Relaxed structures from a DFT study of gaseous GeH2; name: germylene

They can include metastable forms and fragments. An ion may have rearranged or come apart. Learned potentials proposed many of the starting structures.

The cation of GeH2 (1 Ge and 2 H atoms, charge +1, doublet), relaxed in ωB97X-D3(BJ):
3
pbc="F F F"
Ge -1.288 0.581 0.26
H 0.658 -0.108 -0.47
H 0.63 -0.472 0.21

The anion of GeH2 (1 Ge and 2 H atoms, charge -1, doublet), relaxed in ωB97X-D3(BJ):
3
pbc="F F F"
Ge -0.672 0.308 0.112
H 0.405 0.373 -1.089
H 0.267 -0.681 0.977
